Relaxed surfaces of Sc10Se9O6 (P-1)

Miller indices refer to the conventional cell with roughly a = 7.3 Å, b = 11.1 Å, c = 13.0 Å, alpha = 81.9°, beta = 81.1°, gamma = 59.6°. A slab's termination, or an adsorbate's site, needn't be the most stable one. Unless it was free, the lattice is the bulk crystal's, which may come from another functional.

A (03-2) slab (48 O, 80 Sc and 72 Se atoms), relaxed in r2SCAN+rVV10 with the first 92 atoms held:
200
Lattice="7.3195 0 0 -2.5212 44.1436 0 0 0 24.978" pbc="T T F"
O 5.184 18.484 10.288
O -0.561 33.164 10.327
Se 3.601 0.651 10.892
Se 7.278 0.662 10.895
Sc 5.446 2.791 10.921
Se 5.245 15.332 10.926
Sc -0.263 17.493 10.942
Sc 3.377 17.534 10.929
Se -0.457 30.044 10.859
Se 3.183 30.089 10.919
Sc 1.35 32.269 10.891
Sc 1.791 2.846 10.955
Sc -0.117 13.516 10.967
Se 1.585 15.452 10.952
Sc 1.364 28.123 10.995
Sc 5.047 28.123 10.986
Sc 4.968 32.264 10.954
Se 1.234 40.934 11.047
Se 1.664 11.549 11.11
Se 5.324 11.549 11.11
Sc 5.265 24.328 11.101
Se 3.213 26.198 11.146
Se 4.913 41.045 11.073
Sc 2.862 42.915 11.118
Se -0.427 26.308 11.172
Sc -0.556 39.119 11.224
Sc 3.08 39.12 11.233
Sc -0.049 5.565 11.29
Sc 3.591 5.606 11.277
Se 1.743 7.646 11.267
Se 5.403 7.767 11.293
Sc 3.446 9.583 11.252
Sc 1.537 20.253 11.264
Sc 5.202 20.308 11.298
Se -0.273 22.448 11.327
Se 3.37 22.437 11.324
Sc -0.542 34.974 11.328
Sc 3.159 34.979 11.266
Se 4.943 37.154 11.3
Se 1.264 37.198 11.36
O 5.464 4.615 11.931
O 1.368 34.078 11.892
O 1.763 4.613 12.01
O -0.225 19.306 11.991
O 3.314 19.327 11.995
O 4.922 34.055 11.988
O 1.828 2.189 12.968
O 5.447 2.187 13.047
O 3.467 16.891 12.99
O 1.295 31.639 12.987
O 5.075 31.619 12.983
O -0.298 16.867 13.086
Se -0.194 13.747 13.617
Sc 1.612 15.972 13.65
Sc 0 1.196 13.701
Sc 3.64 1.237 13.688
Sc 5.31 11.826 13.744
Se 3.446 13.792 13.678
Sc 5.231 15.967 13.712
Se 1.343 28.497 13.651
Se 5.02 28.508 13.654
Sc 3.188 30.637 13.68
Sc -0.467 30.693 13.714
Sc 4.944 41.362 13.726
Se 2.986 43.179 13.685
Se -0.673 43.299 13.711
Sc 1.626 11.826 13.754
Se 1.497 24.637 13.806
Se 5.176 24.748 13.831
Sc 5.528 8.031 13.86
Se 3.476 9.9 13.905
Se -0.164 10.011 13.931
Sc 3.124 26.618 13.877
Se -0.594 39.396 13.868
Se 3.066 39.396 13.868
Sc 1.8 3.955 14.023
Sc 3.422 18.682 14.024
Sc -0.294 22.822 13.983
Sc 3.343 22.823 13.992
Sc 5.012 33.412 14.049
Sc 1.333 33.453 14.036
Se -0.515 35.493 14.026
Sc 1.187 37.43 14.011
Sc 5.465 4.011 14.057
Se 3.632 6.14 14.083
Se -0.01 6.151 14.086
Sc -0.28 18.677 14.087
Se 1.527 20.901 14.119
Se 5.206 20.857 14.059
Se 3.145 35.613 14.052
O 1.631 17.781 14.651
O 3.205 32.461 14.69
O 5.443 5.322 7.712
Se 3.664 12.853 7.675
O -0.258 20.047 7.707
O 1.314 34.789 7.656
Se -0.811 42.699 7.674
O 1.755 5.323 7.77
O 3.36 20.023 7.761
Se 1.621 23.71 7.791
O 4.946 34.798 7.771
Se 5.407 2.222 7.892
Se 1.804 2.255 7.936
Se -0.063 9.198 7.903
Se -0.316 16.968 8.021
Se 5.003 31.728 8.013
Se 3.329 16.945 8.056
Se 1.29 31.746 8.066
Sc -0.529 29.842 8.242
Sc 3.147 33.833 8.243
Sc 3.572 0.281 8.327
Sc 7.285 0.381 8.324
Sc -0.057 4.46 8.258
Sc 3.602 4.476 8.264
Se -0.114 13.133 8.267
Sc 5.147 15.281 8.337
Sc 5.206 19.13 8.276
Sc 1.543 19.152 8.251
Se 1.351 27.852 8.305
Se 4.949 27.882 8.281
Sc -0.538 33.783 8.283
Se 2.956 42.626 8.303
Se -0.565 38.723 8.424
Se 3.151 38.724 8.412
Sc 4.957 40.593 8.448
Se 3.555 9.257 8.459
Sc 5.451 11.211 8.542
Sc 1.755 11.329 8.526
Se 5.124 24.028 8.479
Sc 3.08 25.792 8.472
Sc 1.727 7.122 8.725
Sc 5.455 7.092 8.688
Sc -0.245 21.794 8.661
Sc 3.353 21.813 8.69
Sc 1.283 36.438 8.653
Sc 4.963 36.531 8.724
O -0.098 6.226 9.335
O 3.633 6.23 9.295
O 5.244 20.938 9.323
O 3.071 35.668 9.348
O 1.523 20.928 9.362
O -0.479 35.643 9.369
O -0.027 3.75 10.236
O 1.552 18.46 10.245
O 3.179 33.194 10.242
O 3.593 3.76 10.252
O -0.001 3.042 14.726
O 3.618 3.052 14.742
O 5.211 17.752 14.736
O -0.482 32.485 14.733
O 3.689 0.576 15.643
O 1.549 15.302 15.609
O 5.319 15.278 15.63
O -0.453 30.018 15.616
O 7.278 0.572 15.683
O 3.145 30.008 15.655
Sc 3.427 14.415 16.254
Sc -0.213 14.508 16.325
Sc 5.037 29.132 16.288
Sc 1.315 29.152 16.317
Sc -0.657 43.823 16.253
Sc 2.935 43.854 16.29
Sc 2.938 39.734 16.436
Sc 3.432 10.353 16.53
Sc 5.309 25.153 16.506
Se 3.265 26.917 16.499
Sc -0.685 39.617 16.452
Se 4.834 41.689 16.519
Se 1.635 12.223 16.554
Se 5.238 12.222 16.566
Sc 3.242 35.664 16.641
Sc -0.01 2.326 16.714
Sc 3.648 2.342 16.72
Sc 3.626 6.421 16.653
Sc 0.019 6.521 16.651
Se 5.433 8.319 16.675
Sc 5.242 17.112 16.735
Sc 1.608 17.163 16.695
Sc 1.599 21.103 16.736
Se -0.281 23.094 16.673
Se 3.44 23.063 16.697
Sc -0.473 31.794 16.727
Sc 3.183 31.816 16.702
Se 1.184 37.813 16.711
Se -0.22 19.2 16.912
Se 5.061 34.001 16.922
Se 1.788 4.547 17.042
Se 3.387 19.217 16.965
Se 1.386 33.978 16.957
Se 5.504 4.58 17.086
Se 1.133 41.748 17.075
O 1.836 1.479 17.208
O 3.444 16.148 17.207
Se -0.551 27.236 17.187
O 5.03 30.923 17.217
O 5.467 1.48 17.266
Se 1.881 8.246 17.304
O -0.244 16.156 17.322
O 1.328 30.898 17.271
Se 4.725 38.093 17.303

A (01-1) slab (24 O, 40 Sc and 36 Se atoms), relaxed in r2SCAN+rVV10 with the first 46 atoms held:
100
Lattice="7.3195 0 0 -0.2628 16.5289 0 0 0 29.326" pbc="T T F"
Se 1.743 6.592 11.84
Se 5.403 6.706 11.886
O 5.464 3.492 11.989
O 1.763 3.477 12.067
Sc 3.446 8.504 12.149
Se 1.664 10.466 12.337
Se 5.324 10.466 12.337
Sc -0.117 12.429 12.525
O 1.828 0.927 12.607
O 5.447 0.912 12.684
Se 5.245 14.227 12.787
Se 1.585 14.341 12.833
Sc 3.377 16.397 13.158
Sc 7.056 16.354 13.164
Sc 1.8 2.493 13.942
Sc 5.465 2.542 13.985
Se -0.01 4.647 14.371
Se 3.632 4.637 14.365
O 0.038 1.439 14.5
O 3.577 1.458 14.508
Sc 5.528 6.538 14.461
Se 3.476 8.374 14.818
Se 7.156 8.479 14.862
Sc 1.626 10.298 14.99
Sc 5.31 10.299 14.981
O 3.467 15.419 15.083
Se -0.194 12.215 15.176
Se 3.446 12.249 15.243
O 7.021 15.38 15.173
Sc 1.612 14.403 15.58
Sc 5.231 14.388 15.64
Sc 3.684 0.483 16.401
Sc 7.303 0.468 16.462
Se 5.469 2.622 16.798
Se 1.79 2.656 16.865
O 1.631 16.02 16.869
O 5.185 15.981 16.959
Sc -0.031 4.573 17.051
Sc 3.606 4.572 17.061
Se 1.76 6.392 17.18
Se 5.439 6.497 17.224
O 1.557 13.432 17.541
O 5.338 13.413 17.534
Sc 3.387 8.332 17.58
Se 1.606 10.223 17.671
Se 5.283 10.234 17.676
Se 1.539 15.003 6.659
Se 5.221 14.677 7.401
Se 5.454 1.893 7.633
Sc 3.319 16.445 7.656
Sc -0.231 16.453 7.69
Se 1.802 1.933 7.752
O 5.443 4.926 7.944
O 1.755 4.915 8.018
Sc -0.057 3.933 8.367
Sc 3.607 3.946 8.375
Se -0.104 8.703 8.769
Sc 5.451 6.426 9.206
Sc 1.729 6.453 9.265
Se 3.55 12.236 9.298
Se 3.528 8.642 9.361
O 3.639 5.51 9.697
O 7.21 5.504 9.741
Sc 1.661 10.565 9.731
Sc 5.405 10.509 9.759
Se -0.135 12.471 9.821
Sc 5.129 14.33 9.974
O -0.03 2.913 10.21
O 3.604 2.918 10.226
Se 3.339 16.252 10.295
Se 7.018 16.272 10.312
Sc 5.449 1.843 10.686
Sc 1.79 1.877 10.677
Sc -0.043 4.49 11.582
Sc 3.6 4.537 11.576
Sc 3.437 12.353 18.006
Sc 7.111 12.395 18.024
Sc 1.574 15.044 18.9
Sc 5.308 15.009 18.912
Se 0.058 0.56 19.259
Se 3.669 0.67 19.37
O -0.221 13.951 19.409
O 3.463 13.985 19.351
Sc 1.718 2.647 19.459
Se 7.237 4.43 19.735
Se 3.656 4.351 19.758
O 3.392 11.369 19.845
O 7.122 11.365 19.809
Sc 5.503 6.405 19.916
Se 3.491 8.194 20.219
Sc 5.29 10.356 20.329
Sc 1.558 10.363 20.36
Se 6.999 8.358 20.931
Sc 3.434 12.88 21.2
Sc 7.099 12.856 21.22
O 1.59 11.909 21.619
O 5.27 11.945 21.568
Sc 3.465 16.431 21.745
Se 1.554 14.959 21.947
Se 5.374 14.979 21.912

A (010) slab (24 O, 40 Sc and 36 Se atoms), relaxed in r2SCAN+rVV10:
100
Lattice="7.3195 0 0 -1.9956 12.7999 0 0 0 34.4407" pbc="T T F"
Se 3.698 2.877 7.572
Se 3.719 8.674 7.777
Se 1.62 11.632 8.472
O 1.815 5.283 8.978
Se -1.913 12.353 9.049
O 5.52 5.301 9.068
Sc 1.967 7.194 9.194
Sc 5.363 7.241 9.266
Sc 3.665 1.303 9.377
Sc 3.67 4.568 9.648
Sc 3.637 10.559 9.744
Sc 0.014 4.762 9.843
O 0.039 6.897 10.014
O 3.63 6.697 10.214
Sc -0.122 10.866 10.21
Se 1.801 2.704 10.661
Se 5.543 2.689 10.653
Se 1.784 9.122 11.122
Se 5.465 9.11 11.163
Sc -0.026 0.898 11.297
O 0.013 4.993 11.957
O 3.698 4.904 12.063
Sc 3.687 6.969 12.226
Sc 0.009 7.086 12.168
Se 3.5 12.083 12.272
Se 0.02 12.235 12.339
Sc 1.883 4.388 12.919
Sc 5.503 4.38 12.92
O 1.861 6.478 13.082
O 5.505 6.483 13.121
Sc 1.724 10.396 13.399
Se 0.055 2.343 13.724
Se 3.703 2.4 13.825
Se 0.011 8.709 14.341
Se 3.673 8.791 14.291
Sc 5.568 0.649 14.62
Sc 1.86 0.709 14.702
O 5.595 4.688 15.043
O 1.827 4.704 15.051
Sc 1.851 6.82 15.233
Sc 5.554 6.774 15.244
Se 5.414 11.882 15.565
Se 1.733 11.809 15.669
Sc 0.053 4.147 16.07
Sc 3.717 4.096 16.072
O 3.731 6.196 16.207
O 0.034 6.22 16.275
Sc 3.775 10.124 16.501
Se 5.55 2.139 16.924
Se 1.868 2.135 16.958
Se 1.895 8.513 17.517
Se 5.577 8.517 17.483
Sc 3.671 0.529 17.939
O 0.092 4.432 18.166
O 3.714 4.456 18.234
Sc 0.073 6.505 18.371
Sc 3.728 6.556 18.369
Se 3.717 11.643 18.772
Se 0.036 11.57 18.875
Sc 5.594 3.832 19.207
Sc 1.891 3.878 19.197
O 5.618 5.948 19.39
O 1.85 5.964 19.397
Sc 5.585 9.943 19.738
Sc 1.877 10.003 19.821
Se 0.114 1.944 20.099
Se 3.772 1.861 20.15
Se 3.742 8.252 20.616
Se 0.071 8.31 20.716
Sc 5.721 0.256 21.041
O 1.94 4.169 21.32
O 5.585 4.174 21.358
Sc 1.942 6.272 21.52
Sc 5.562 6.264 21.522
Se 5.429 11.217 22.102
Sc 3.758 3.683 22.215
Se 1.95 11.369 22.169
Sc 0.117 3.566 22.273
O 3.747 5.748 22.378
O 0.113 5.659 22.483
Sc 0.152 9.755 23.144
Se 1.98 1.543 23.277
Se 5.661 1.53 23.319
Se 5.644 7.948 23.779
Se 1.902 7.963 23.788
O 3.815 3.955 24.227
Sc -1.748 12.586 24.231
O 0.086 3.755 24.426
Sc 0.111 5.891 24.598
Sc 3.809 0.094 24.696
Sc 3.775 6.085 24.792
Sc 3.78 9.349 25.064
Sc 2.082 3.411 25.175
Sc 5.478 3.458 25.247
O 1.925 5.351 25.372
Se 0.043 11.099 25.391
O 5.63 5.369 25.462
Se 3.829 11.82 25.969
Se 3.726 1.978 26.663
Se 3.748 7.776 26.869
